Relaxed point defects in MgNiGe2O6 (R3)

Each is one defect in a periodic cell, named by the atoms that it adds and removes. Nearby atoms may have rearranged, and its site needn't be the most stable one. Unless it was free, the lattice is the bulk crystal's, which may come from another functional.

One Ni vacancy (Ge28Mg14Ni13O84), relaxed in r2SCAN+U:
139
Lattice="7.3984 -1.4238 9.1707 -4.9323 -5.6953 9.1707 0 0 -27.5121" pbc="T T T"
O -0.67 -1.35 -24.162
Mg 0 -0.023 -22.577
O -1.64 -2.687 -21.743
O 0.971 -1.54 -21.71
Ge -0.033 -2.829 -20.81
Ge 2.449 -1.411 -20.44
O 1.495 -2.758 -19.584
O -0.868 -1.68 -19.602
O 4.105 -1.598 -19.572
Ni -2.455 -4.263 -18.643
Mg -0.013 -2.68 -18.03
O 3.14 -2.923 -17.087
O 5.764 -1.246 -17.093
O -1.834 -2.926 -17.049
O 0.874 -1.262 -17.025
Ge 2.461 -1.424 -16.187
Ge 7.392 -1.429 -16.225
Ge -2.479 -4.291 -15.862
Ge -0.018 -0.034 -15.944
O -3.443 -5.606 -14.987
O -0.848 -4.445 -14.988
O 3.966 -1.316 -14.966
O 1.833 -2.79 -14.94
O -0.994 -1.363 -14.946
Ni 0.013 -2.857 -14.054
Ni 4.927 -2.853 -14.051
Mg 0.013 -5.691 -13.438
Mg 2.471 -1.419 -13.41
O -1.785 -5.773 -12.575
O 0.849 -4.095 -12.516
O -1.49 -2.955 -12.511
O 3.443 -2.942 -12.507
O 0.67 -1.5 -12.507
O 5.594 -1.501 -12.539
Ge -2.425 -4.304 -11.634
Ge 2.478 -4.266 -11.637
Ge 4.953 -2.851 -11.262
Ge 0.015 -2.85 -11.267
O -3.072 -5.597 -10.46
O 1.805 -5.621 -10.4
O -0.941 -4.159 -10.398
O 3.957 -4.178 -10.392
O 1.646 -3.014 -10.389
O -0.657 -1.339 -10.396
O 4.281 -1.342 -10.403
Ni -0.014 -5.684 -9.473
Ni 2.496 -1.413 -9.469
Mg -2.647 -4.383 -8.848
Mg 2.468 -4.271 -8.839
Mg 0.007 -0.007 -8.834
O -1.507 -5.793 -7.917
O 3.428 -5.8 -7.933
O 0.667 -4.352 -7.935
O -1.675 -2.699 -7.939
O 3.298 -2.681 -7.889
O 5.86 -1.556 -7.851
O 0.965 -1.542 -7.913
Ge -0.036 -2.87 -7.085
Ge 4.928 -2.834 -7.02
Ge -0.01 -5.694 -6.692
Ge 2.468 -1.432 -6.684
O -3.333 -5.863 -5.77
O 1.633 -5.859 -5.802
O -0.675 -4.186 -5.824
O 4.173 -4.214 -5.751
O 1.531 -2.789 -5.785
O -0.83 -1.604 -5.833
O 4.089 -1.584 -5.744
Ni -2.486 -4.269 -4.896
Ni 2.467 -4.284 -4.821
Mg -0.025 -2.821 -4.285
Mg 4.964 -2.864 -4.228
O 1.033 -4.335 -3.482
O -1.61 -5.505 -3.361
O 3.294 -5.489 -3.395
O -1.807 -2.906 -3.359
O 0.853 -1.244 -3.374
O 3.161 -2.93 -3.345
O 5.77 -1.243 -3.34
Ge -4.903 -5.696 -2.461
Ge 0.015 -5.704 -2.482
Ge 2.471 -1.435 -2.493
Ge -2.453 -4.254 -2.111
Ge 2.488 -4.277 -2.073
O 1.45 -5.518 -1.309
O -0.823 -4.415 -1.272
O 1.806 -2.752 -1.251
O 3.967 -1.329 -1.261
O -3.415 -5.592 -1.227
O 4.1 -4.457 -1.225
O -0.952 -1.318 -1.236
Ni -0.001 -2.853 -0.307
Ni 4.936 -2.869 -0.301
Mg 0.159 -5.773 0.299
Mg 2.461 -1.417 0.321
O -1.771 -5.79 1.234
O 0.828 -4.088 1.238
O -1.501 -2.953 1.241
O 3.422 -2.93 1.237
O 0.658 -1.498 1.227
O 5.595 -1.5 1.22
O 3.074 -5.718 1.378
Ge -2.463 -4.294 2.09
Ge 2.444 -4.224 2.14
Ge -0.013 -2.853 2.474
Ge 4.92 -2.845 2.472
O -3.136 -5.629 3.345
O 4.277 -1.34 3.342
O 1.681 -5.64 3.448
O -0.947 -4.208 3.364
O 3.933 -4.142 3.396
O 1.616 -3.013 3.362
Ni 2.478 -1.419 4.289
Ni 0.002 -5.714 4.362
Mg -2.481 -4.257 4.885
Mg 2.474 -4.254 4.942
O -1.445 -5.79 5.736
O 3.438 -5.787 5.832
O 0.668 -4.369 5.814
O 3.303 -2.662 5.827
O 5.911 -1.522 5.81
Ge 4.928 -2.833 6.703
Ge 0.03 -5.692 7.101
O -3.268 -5.854 7.894
O -0.671 -4.227 7.925
O 4.273 -4.185 7.946
O 1.651 -5.872 7.951
Ni 2.459 -4.25 8.877
Mg 4.928 -2.842 9.504
O -1.637 -5.521 10.397
O 3.302 -5.527 10.397
O 0.956 -4.336 10.401
Ge 0.004 -5.679 11.264
Ge 2.471 -4.264 11.644
O 1.497 -5.593 12.512
O 4.111 -4.466 12.515
Ni 2.462 -7.112 13.44
O 3.131 -5.77 14.982
Ge 2.468 -7.109 16.222
